Relaxed crystal structures

LaPd2Ga (Pnma), relaxed in PBEsol:
{"group": "Pnma", "cell": {"a": 7.557, "b": 7.02, "c": 5.792}, "sites": [["La", "4c", 0.0336, 0.25, 0.1509], ["Pd", "8d", 0.176, 0.0529, 0.5872], ["Ga", "4c", 0.3799, 0.25, 0.847]]}

Zr6Ir7Ga16 (Fm-3m), relaxed in r2SCAN:
{"group": "Fm-3m", "cell": {"a": 12.337}, "sites": [["Zr", "24e", 0.3048, 0, 0], ["Ir", "4a", 0, 0, 0], ["Ir", "24d", 0, 0.25, 0.25], ["Ga", "32f", 0.1227, 0.1227, 0.1227], ["Ga", "32f", 0.3451, 0.3451, 0.3451]]}
